Relaxed crystal structures

K2TbNb5O15 (P4/mbm), relaxed in HSE06:
{"group": "P4/mbm", "cell": {"a": 12.52, "c": 3.886}, "sites": [["K", "4g", 0.1706, 0.6706, 0], ["Tb", "2a", 0, 0, 0], ["Nb", "2c", 0, 0.5, 0.5], ["Nb", "8j", 0.0761, 0.2126, 0.5], ["O", "2d", 0, 0.5, 0], ["O", "4h", 0.284, 0.784, 0.5], ["O", "8i", 0.0771, 0.1878, 0], ["O", "8j", 0.0012, 0.6578, 0.5], ["O", "8j", 0.0594, 0.8687, 0.5]]}

K5Ag8TbF32 (P422), relaxed in HSE06:
{"group": "P422", "cell": {"a": 8.338, "c": 11.324}, "sites": [["Tb", "1a", 0, 0, 0], ["K", "1c", 0.5, 0.5, 0], ["K", "1b", 0, 0, 0.5], ["K", "1d", 0.5, 0.5, 0.5], ["K", "2f", 0.5, 0, 0.5], ["Ag", "8p", 0.2491, 0.2383, 0.2415], ["F", "8p", 0.0979, 0.2067, 0.1131], ["F", "8p", 0.4269, 0.2382, 0.1393], ["F", "8p", 0.0711, 0.2465, 0.348], ["F", "8p", 0.3942, 0.2574, 0.3697]]}

K5TbCu8F32 (P422), relaxed in HSE06:
{"group": "P422", "cell": {"a": 8.079, "c": 11.046}, "sites": [["Tb", "1a", 0, 0, 0], ["K", "1c", 0.5, 0.5, 0], ["K", "1b", 0, 0, 0.5], ["K", "1d", 0.5, 0.5, 0.5], ["K", "2f", 0.5, 0, 0.5], ["Cu", "8p", 0.2446, 0.2376, 0.2437], ["F", "8p", 0.1161, 0.2055, 0.1158], ["F", "8p", 0.4208, 0.2367, 0.1552], ["F", "8p", 0.0666, 0.2485, 0.3345], ["F", "8p", 0.3672, 0.2607, 0.3715]]}

KF3 (I4/mcm), relaxed in HSE06:
{"group": "I4/mcm", "cell": {"a": 6.14, "c": 7.009}, "sites": [["K", "4a", 0, 0, 0.25], ["F", "4d", 0, 0.5, 0], ["F", "8h", 0.1935, 0.6935, 0]]}

K2Ag4CdF16 (P422), relaxed in HSE06:
{"group": "P422", "cell": {"a": 5.821, "c": 11.032}, "sites": [["Cd", "1a", 0, 0, 0], ["K", "1b", 0, 0, 0.5], ["K", "1d", 0.5, 0.5, 0.5], ["Ag", "4i", 0, 0.5, 0.2316], ["F", "8p", 0.1466, 0.6895, 0.1132], ["F", "8p", 0.1588, 0.6709, 0.3527]]}

K2BaCu4F16 (P422), relaxed in r2SCAN:
{"group": "P422", "cell": {"a": 5.638, "c": 11.479}, "sites": [["Ba", "1a", 0, 0, 0], ["K", "1b", 0, 0, 0.5], ["K", "1d", 0.5, 0.5, 0.5], ["Cu", "4i", 0, 0.5, 0.2531], ["F", "8p", 0.1507, 0.6621, 0.1461], ["F", "8p", 0.1544, 0.6584, 0.3601]]}

K5Ag8ScF32 (P422), relaxed in r2SCAN:
{"group": "P422", "cell": {"a": 8.062, "c": 11.087}, "sites": [["Sc", "1a", 0, 0, 0], ["K", "1c", 0.5, 0.5, 0], ["K", "1b", 0, 0, 0.5], ["K", "1d", 0.5, 0.5, 0.5], ["K", "2f", 0.5, 0, 0.5], ["Ag", "8p", 0.2487, 0.2359, 0.2333], ["F", "8p", 0.0845, 0.2074, 0.1039], ["F", "8p", 0.4344, 0.229, 0.1282], ["F", "8p", 0.0649, 0.2487, 0.3445], ["F", "8p", 0.4031, 0.2563, 0.3636]]}

K5Ag4TbAu4F32 (P4), relaxed in r2SCAN:
{"group": "P4", "cell": {"a": 8.206, "c": 11.253}, "sites": [["Tb", "1a", 0, 0, -0.002], ["K", "1b", 0.5, 0.5, 0.0036], ["K", "1a", 0, 0, 0.4944], ["K", "1b", 0.5, 0.5, 0.5036], ["K", "2c", 0, 0.5, 0.4982], ["Ag", "4d", 0.2503, 0.2409, 0.2404], ["F", "4d", 0.1008, 0.2108, 0.1064], ["F", "4d", 0.4397, 0.2364, 0.1431], ["F", "4d", 0.0615, 0.2506, 0.3425], ["F", "4d", 0.3916, 0.26, 0.3748], ["Au", "4d", 0.239, 0.2528, 0.7596], ["F", "4d", 0.2156, 0.0857, 0.8832], ["F", "4d", 0.2367, 0.4238, 0.8751], ["F", "4d", 0.2448, 0.0821, 0.6398], ["F", "4d", 0.2531, 0.4157, 0.6372]]}

K5Ag4TbCu4F32 (P4), relaxed in HSE06:
{"group": "P4", "cell": {"a": 8.196, "c": 11.161}, "sites": [["Tb", "1a", 0, 0, -0.0031], ["K", "1b", 0.5, 0.5, 0.0135], ["K", "1a", 0, 0, 0.4874], ["K", "1b", 0.5, 0.5, 0.4925], ["K", "2c", 0, 0.5, 0.4857], ["Cu", "4d", 0.2398, 0.2373, 0.2409], ["F", "4d", 0.1292, 0.1973, 0.1077], ["F", "4d", 0.4231, 0.2374, 0.1643], ["F", "4d", 0.0548, 0.248, 0.3202], ["F", "4d", 0.3443, 0.2692, 0.3741], ["Ag", "4d", 0.2402, 0.2509, 0.7552], ["F", "4d", 0.2132, 0.0864, 0.8792], ["F", "4d", 0.2408, 0.423, 0.8665], ["F", "4d", 0.2463, 0.0783, 0.6398], ["F", "4d", 0.2532, 0.4096, 0.6317]]}

Rb2K3Ag4TbCu4F32 (P4), relaxed in HSE06:
{"group": "P4", "cell": {"a": 8.288, "c": 11.234}, "sites": [["Tb", "1a", 0, 0, -0.0055], ["K", "1b", 0.5, 0.5, 0.0162], ["K", "1a", 0, 0, 0.487], ["K", "1b", 0.5, 0.5, 0.4921], ["Rb", "2c", 0, 0.5, 0.4808], ["Cu", "4d", 0.2302, 0.2404, 0.2386], ["F", "4d", 0.1325, 0.1937, 0.1027], ["F", "4d", 0.417, 0.2441, 0.17], ["F", "4d", 0.0415, 0.2436, 0.3102], ["F", "4d", 0.3202, 0.285, 0.3743], ["Ag", "4d", 0.2407, 0.2496, 0.7573], ["F", "4d", 0.212, 0.0834, 0.8776], ["F", "4d", 0.2442, 0.4165, 0.8705], ["F", "4d", 0.242, 0.0822, 0.6401], ["F", "4d", 0.2578, 0.4095, 0.6371]]}

K5Ag6TbCu2F32 (P2), relaxed in HSE06:
{"group": "P2", "cell": {"a": 8.238, "b": 8.322, "c": 11.241, "beta": 90.52}, "sites": [["Tb", "1a", 0, -0.0057, 0], ["K", "1c", 0.5, 0.4893, 0], ["K", "1b", 0, 0.0054, 0.5], ["K", "1d", 0.5, 0.4981, 0.5], ["K", "1d", 0.5, 0.0046, 0.5], ["K", "1b", 0, 0.5, 0.5], ["Cu", "2e", 0.2428, 0.2332, 0.2445], ["F", "2e", 0.1037, 0.1905, 0.1261], ["F", "2e", 0.4063, 0.2267, 0.1496], ["F", "2e", 0.0775, 0.2519, 0.3413], ["F", "2e", 0.3763, 0.2639, 0.3631], ["Ag", "2e", 0.7617, 0.2486, 0.2388], ["F", "2e", 0.791, 0.097, 0.1098], ["F", "2e", 0.7654, 0.4249, 0.1345], ["F", "2e", 0.7503, 0.0723, 0.3476], ["F", "2e", 0.7411, 0.3955, 0.3667], ["Ag", "2e", 0.7478, 0.7615, 0.2429], ["F", "2e", 0.9102, 0.792, 0.121], ["F", "2e", 0.575, 0.7582, 0.1328], ["F", "2e", 0.9211, 0.756, 0.3568], ["F", "2e", 0.5923, 0.7447, 0.3656], ["Ag", "2e", 0.2409, 0.7519, 0.2409], ["F", "2e", 0.2158, 0.8834, 0.0997], ["F", "2e", 0.2444, 0.5597, 0.1523], ["F", "2e", 0.2436, 0.9444, 0.3345], ["F", "2e", 0.2544, 0.6267, 0.3814]]}

K5Ag6TbCu2F32 (C2), relaxed in HSE06:
{"group": "I2", "cell": {"a": 8.261, "b": 22.562, "c": 8.212, "beta": 90.91}, "sites": [["Tb", "2a", 0, 0.0005, 0], ["K", "2a", 0, 0.5042, 0], ["K", "2a", 0, 0.2444, 0], ["K", "2a", 0, 0.753, 0], ["K", "2b", 0.5, 0.25, 0], ["K", "2b", 0.5, 0.7458, 0], ["Cu", "4c", 0.2387, 0.123, 0.245], ["F", "4c", 0.1906, 0.0641, 0.1079], ["F", "4c", 0.2306, 0.0763, 0.4111], ["F", "4c", 0.2579, 0.1706, 0.077], ["F", "4c", 0.2729, 0.1823, 0.3761], ["Ag", "4c", 0.2467, 0.1208, 0.7585], ["F", "4c", 0.1239, 0.0489, 0.7894], ["F", "4c", 0.4451, 0.0794, 0.7571], ["F", "4c", 0.0483, 0.1646, 0.7528], ["F", "4c", 0.3621, 0.1929, 0.737], ["Ag", "4c", 0.2515, 0.88, 0.2423], ["F", "4c", 0.1057, 0.947, 0.2143], ["F", "4c", 0.4358, 0.9292, 0.2416], ["F", "4c", 0.0668, 0.8291, 0.2496], ["F", "4c", 0.3913, 0.8134, 0.2584], ["Ag", "4c", 0.2428, 0.8786, 0.7492], ["F", "4c", 0.2036, 0.9398, 0.9105], ["F", "4c", 0.2372, 0.9322, 0.5737], ["F", "4c", 0.2558, 0.8232, 0.9249], ["F", "4c", 0.266, 0.8164, 0.5956]]}
